Relaxed structures from a DFT study of B2 adsorbed on Si-terminated IrSi(011) (axes b < a < c)

They can include metastable forms and reference structures, such as a clean host or a free molecule. Learned potentials proposed many of the starting structures, and made any amorphous part.

A slab (B2Ir48Si48), relaxed in rev-vdW-DF2 with the first 48 atoms held:
98
Lattice="13.176 0 0 -5.5698 11.9409 0 0 0 22.5" pbc="T T F"
Si 6.923 2.416 6
Si -0.296 2.818 6
Si 2.237 5.401 6
Si 8.194 5.803 6
Si -2.449 8.386 6
Si 3.507 8.788 6
Si 6.04 11.371 6
Si -1.179 11.774 6
Ir 0.398 0.6 6.788
Ir 4.62 2.107 6.788
Ir 8.888 3.585 6.788
Ir -0.066 5.092 6.788
Ir 4.201 6.571 6.788
Ir 8.423 8.078 6.788
Ir -0.485 9.556 6.788
Ir 3.737 11.063 6.788
Ir 6.696 0.194 7.05
Ir 10.963 1.672 7.05
Ir 2.009 3.179 7.05
Ir 6.277 4.657 7.05
Ir -2.677 6.164 7.05
Ir 1.59 7.643 7.05
Ir 5.812 9.15 7.05
Ir -3.096 10.628 7.05
Si 2.703 0.961 7.837
Si 8.66 1.364 7.837
Si 11.193 3.947 7.837
Si 3.973 4.349 7.837
Si 6.506 6.932 7.837
Si -0.713 7.334 7.837
Si 1.82 9.917 7.837
Si 7.777 10.319 7.837
Si 12.434 0.724 8.916
Si 5.215 1.126 8.916
Si 7.747 3.709 8.916
Si 0.528 4.111 8.916
Si 3.061 6.694 8.916
Si 9.018 7.096 8.916
Si -1.625 9.68 8.916
Si 4.331 10.082 8.916
Ir 10.131 0.415 9.704
Ir 1.222 1.894 9.704
Ir 5.444 3.401 9.704
Ir 9.712 4.879 9.704
Ir 0.758 6.386 9.704
Ir 5.025 7.864 9.704
Ir -3.929 9.371 9.704
Ir 0.339 10.849 9.704
Ir 3.314 0 9.927
Ir -1.37 2.99 9.926
Ir 2.837 4.489 9.915
Ir 2.435 8.953 9.919
Ir 6.644 10.461 9.925
Ir 7.56 1.549 9.97
Ir 7.093 5.965 9.963
Ir -1.845 7.467 9.962
Si 3.5 2.287 10.748
Si 9.561 2.647 10.749
Si 4.795 5.641 10.738
Si 0.156 8.623 10.743
Si -1.157 5.263 10.768
Si 7.321 8.246 10.784
Si 2.637 11.238 10.754
Si -4.555 11.621 10.753
Si 8.602 5.194 11.753
Si 0.09 2.192 11.904
Si 6.098 2.547 11.872
Si 1.473 5.51 11.886
Si 3.955 8.126 11.88
Si -3.227 8.517 11.882
Si -0.758 11.116 11.89
Si 5.266 11.479 11.884
Ir 6.854 0.299 12.604
Ir 2.156 3.311 12.615
Ir 1.655 7.83 12.605
Ir 6.033 9.25 12.612
Ir -3.07 10.832 12.61
Ir 10.952 1.88 12.66
Ir 4.193 1.37 12.804
Ir 8.309 2.835 12.814
Ir 3.758 5.862 12.832
Ir -2.549 6.354 12.761
Ir -0.971 8.858 12.791
Ir 3.34 10.303 12.806
Ir 7.493 11.869 12.811
Ir -0.507 4.395 12.856
Ir 6.387 4.805 12.928
Ir 8.05 7.328 13.062
Si 1.854 1.095 13.413
Si 0.994 10.029 13.403
Si 9.108 0.623 13.469
Si 4.392 3.621 13.506
Si 10.363 4.039 13.524
Si -0.21 6.654 13.47
Si 5.661 7.086 13.463
Si 8.243 9.661 13.484
B 8.144 4.504 14.025
B 9.173 5.826 14.085

A slab (B2Ir48Si48), relaxed in rev-vdW-DF2 with the first 48 atoms held:
98
Lattice="13.176 0 0 -5.5698 11.9409 0 0 0 22.5" pbc="T T F"
Si 6.923 2.416 6
Si -0.296 2.818 6
Si 2.237 5.401 6
Si 8.194 5.803 6
Si -2.449 8.386 6
Si 3.507 8.788 6
Si 6.04 11.371 6
Si -1.179 11.774 6
Ir 0.398 0.6 6.788
Ir 4.62 2.107 6.788
Ir 8.888 3.585 6.788
Ir -0.066 5.092 6.788
Ir 4.201 6.571 6.788
Ir 8.423 8.078 6.788
Ir -0.485 9.556 6.788
Ir 3.737 11.063 6.788
Ir 6.696 0.194 7.05
Ir 10.963 1.672 7.05
Ir 2.009 3.179 7.05
Ir 6.277 4.657 7.05
Ir -2.677 6.164 7.05
Ir 1.59 7.643 7.05
Ir 5.812 9.15 7.05
Ir -3.096 10.628 7.05
Si 2.703 0.961 7.837
Si 8.66 1.364 7.837
Si 11.193 3.947 7.837
Si 3.973 4.349 7.837
Si 6.506 6.932 7.837
Si -0.713 7.334 7.837
Si 1.82 9.917 7.837
Si 7.777 10.319 7.837
Si 12.434 0.724 8.916
Si 5.215 1.126 8.916
Si 7.747 3.709 8.916
Si 0.528 4.111 8.916
Si 3.061 6.694 8.916
Si 9.018 7.096 8.916
Si -1.625 9.68 8.916
Si 4.331 10.082 8.916
Ir 10.131 0.415 9.704
Ir 1.222 1.894 9.704
Ir 5.444 3.401 9.704
Ir 9.712 4.879 9.704
Ir 0.758 6.386 9.704
Ir 5.025 7.864 9.704
Ir -3.929 9.371 9.704
Ir 0.339 10.849 9.704
Ir 7.529 1.507 9.918
Ir -1.379 2.976 9.917
Ir 2.836 4.489 9.922
Ir 7.113 5.962 9.914
Ir -1.845 7.477 9.914
Ir 2.427 8.972 9.944
Ir 6.644 10.471 9.949
Ir -2.249 11.931 9.912
Si 3.509 2.273 10.74
Si -1.172 5.26 10.742
Si 4.815 5.637 10.729
Si 7.363 8.235 10.714
Si 2.62 11.235 10.749
Si -4.506 11.581 10.718
Si 9.502 2.662 10.756
Si 0.131 8.619 10.76
Si 5.211 11.506 11.815
Si 0.091 2.143 11.889
Si 6.132 2.448 11.879
Si 8.596 5.128 11.879
Si 1.439 5.482 11.888
Si 3.857 8.097 11.858
Si -3.267 8.478 11.888
Si -0.775 11.075 11.882
Ir 6.89 0.23 12.593
Ir 10.967 1.884 12.612
Ir 2.141 3.236 12.597
Ir 6.276 4.802 12.553
Ir -2.537 6.269 12.584
Ir 1.607 7.843 12.635
Ir 5.889 9.177 12.561
Ir -3.112 10.787 12.591
Ir 7.414 11.786 12.736
Ir 4.187 1.313 12.781
Ir 8.354 2.896 12.816
Ir -0.497 4.342 12.808
Ir 3.672 5.846 12.787
Ir 7.989 7.327 12.78
Ir -1.016 8.85 12.816
Ir 3.399 10.332 13.065
Si 1.817 1.007 13.433
Si 4.402 3.593 13.398
Si 10.34 4.069 13.43
Si -0.282 6.617 13.425
Si 5.676 6.955 13.395
Si 9.097 0.719 13.47
Si 0.962 9.998 13.479
Si 8.363 9.54 13.751
B 5.098 10.366 14.159
B 6.698 10.381 14.332

A slab (B2Ir48Si48), relaxed in rev-vdW-DF2 with the first 48 atoms held:
98
Lattice="13.176 0 0 -5.5698 11.9409 0 0 0 22.5" pbc="T T F"
Si 6.923 2.416 6
Si -0.296 2.818 6
Si 2.237 5.401 6
Si 8.194 5.803 6
Si -2.449 8.386 6
Si 3.507 8.788 6
Si 6.04 11.371 6
Si -1.179 11.774 6
Ir 0.398 0.6 6.788
Ir 4.62 2.107 6.788
Ir 8.888 3.585 6.788
Ir -0.066 5.092 6.788
Ir 4.201 6.571 6.788
Ir 8.423 8.078 6.788
Ir -0.485 9.556 6.788
Ir 3.737 11.063 6.788
Ir 6.696 0.194 7.05
Ir 10.963 1.672 7.05
Ir 2.009 3.179 7.05
Ir 6.277 4.657 7.05
Ir -2.677 6.164 7.05
Ir 1.59 7.643 7.05
Ir 5.812 9.15 7.05
Ir -3.096 10.628 7.05
Si 2.703 0.961 7.837
Si 8.66 1.364 7.837
Si 11.193 3.947 7.837
Si 3.973 4.349 7.837
Si 6.506 6.932 7.837
Si -0.713 7.334 7.837
Si 1.82 9.917 7.837
Si 7.777 10.319 7.837
Si 12.434 0.724 8.916
Si 5.215 1.126 8.916
Si 7.747 3.709 8.916
Si 0.528 4.111 8.916
Si 3.061 6.694 8.916
Si 9.018 7.096 8.916
Si -1.625 9.68 8.916
Si 4.331 10.082 8.916
Ir 10.131 0.415 9.704
Ir 1.222 1.894 9.704
Ir 5.444 3.401 9.704
Ir 9.712 4.879 9.704
Ir 0.758 6.386 9.704
Ir 5.025 7.864 9.704
Ir -3.929 9.371 9.704
Ir 0.339 10.849 9.704
Ir -1.376 2.98 9.925
Ir 2.847 4.5 9.926
Ir -1.843 7.481 9.927
Ir 2.427 8.946 9.915
Ir 6.643 10.469 9.919
Ir 3.336 0.043 9.97
Ir 7.535 1.486 9.962
Ir 7.105 5.962 9.962
Si 3.485 2.321 10.749
Si 7.307 8.264 10.743
Si 0.152 8.616 10.748
Si 2.644 11.208 10.737
Si 9.506 2.658 10.784
Si -1.16 5.263 10.753
Si 4.817 5.654 10.768
Si -4.548 11.617 10.754
Si 6.2 2.529 11.752
Si 0.129 2.161 11.884
Si 8.642 5.154 11.882
Si 1.507 5.486 11.905
Si 3.929 8.141 11.887
Si -3.224 8.489 11.89
Si -0.711 11.08 11.871
Si 5.25 11.497 11.88
Ir 10.96 1.914 12.612
Ir -2.503 6.274 12.61
Ir 1.648 7.831 12.615
Ir 5.954 9.287 12.605
Ir -3.068 10.815 12.604
Ir 2.202 3.257 12.66
Ir 4.184 1.265 12.813
Ir -0.459 4.344 12.811
Ir 6.395 4.854 12.762
Ir 7.996 7.342 12.791
Ir -0.973 8.856 12.804
Ir 3.281 10.361 12.832
Ir 7.483 11.859 12.806
Ir 6.783 0.357 12.926
Ir 3.756 5.875 12.856
Ir 8.367 2.93 13.062
Si -0.233 6.62 13.413
Si 8.227 9.618 13.403
Si 9.157 0.662 13.463
Si 1.842 1.054 13.469
Si 4.408 3.634 13.525
Si 10.4 4.091 13.484
Si 5.677 7.1 13.471
Si 0.983 9.988 13.506
B 5.766 1.822 14.022
B 6.53 3.312 14.084

A slab (B2Ir48Si48), relaxed in rev-vdW-DF2 with the first 48 atoms held:
98
Lattice="13.176 0 0 -5.5698 11.9409 0 0 0 22.5" pbc="T T F"
Si 6.923 2.416 6
Si -0.296 2.818 6
Si 2.237 5.401 6
Si 8.194 5.803 6
Si -2.449 8.386 6
Si 3.507 8.788 6
Si 6.04 11.371 6
Si -1.179 11.774 6
Ir 0.398 0.6 6.788
Ir 4.62 2.107 6.788
Ir 8.888 3.585 6.788
Ir -0.066 5.092 6.788
Ir 4.201 6.571 6.788
Ir 8.423 8.078 6.788
Ir -0.485 9.556 6.788
Ir 3.737 11.063 6.788
Ir 6.696 0.194 7.05
Ir 10.963 1.672 7.05
Ir 2.009 3.179 7.05
Ir 6.277 4.657 7.05
Ir -2.677 6.164 7.05
Ir 1.59 7.643 7.05
Ir 5.812 9.15 7.05
Ir -3.096 10.628 7.05
Si 2.703 0.961 7.837
Si 8.66 1.364 7.837
Si 11.193 3.947 7.837
Si 3.973 4.349 7.837
Si 6.506 6.932 7.837
Si -0.713 7.334 7.837
Si 1.82 9.917 7.837
Si 7.777 10.319 7.837
Si 12.434 0.724 8.916
Si 5.215 1.126 8.916
Si 7.747 3.709 8.916
Si 0.528 4.111 8.916
Si 3.061 6.694 8.916
Si 9.018 7.096 8.916
Si -1.625 9.68 8.916
Si 4.331 10.082 8.916
Ir 10.131 0.415 9.704
Ir 1.222 1.894 9.704
Ir 5.444 3.401 9.704
Ir 9.712 4.879 9.704
Ir 0.758 6.386 9.704
Ir 5.025 7.864 9.704
Ir -3.929 9.371 9.704
Ir 0.339 10.849 9.704
Ir 3.317 0.005 9.926
Ir 7.524 1.503 9.915
Ir 7.122 5.968 9.919
Ir -1.846 7.475 9.925
Ir 2.431 8.955 9.927
Ir 11.779 2.978 9.961
Ir 2.842 4.481 9.961
Ir 6.676 10.505 9.97
Si 9.482 2.655 10.737
Si 4.842 5.637 10.742
Si 2.616 11.242 10.748
Si -4.497 11.602 10.748
Si 3.529 2.278 10.769
Si -1.168 5.26 10.785
Si 7.323 8.253 10.753
Si 0.132 8.636 10.752
Si 0.11 2.209 11.753
Si 6.159 2.523 11.887
Si 8.642 5.139 11.88
Si 1.459 5.532 11.882
Si 3.928 8.129 11.89
Si -3.223 8.493 11.883
Si -0.794 11.148 11.905
Si 5.213 11.502 11.871
Ir 6.843 0.325 12.614
Ir 6.342 4.842 12.604
Ir -2.456 6.264 12.612
Ir 1.616 7.846 12.609
Ir 5.969 9.252 12.603
Ir -3.108 10.835 12.66
Ir 8.445 2.874 12.831
Ir 2.138 3.368 12.758
Ir 3.715 5.87 12.79
Ir 8.026 7.316 12.804
Ir -0.998 8.883 12.811
Ir 3.309 10.325 12.804
Ir 7.423 11.785 12.808
Ir 4.178 1.408 12.856
Ir 11.076 1.819 12.93
Ir -0.438 4.343 13.065
Si 5.68 7.042 13.402
Si 0.97 10.05 13.413
Si 9.079 0.634 13.508
Si 1.873 1.052 13.526
Si 4.476 3.667 13.47
Si 10.348 4.099 13.462
Si -0.247 6.676 13.484
Si 8.224 9.576 13.469
B -0.338 1.508 14.021
B 0.683 2.836 14.079
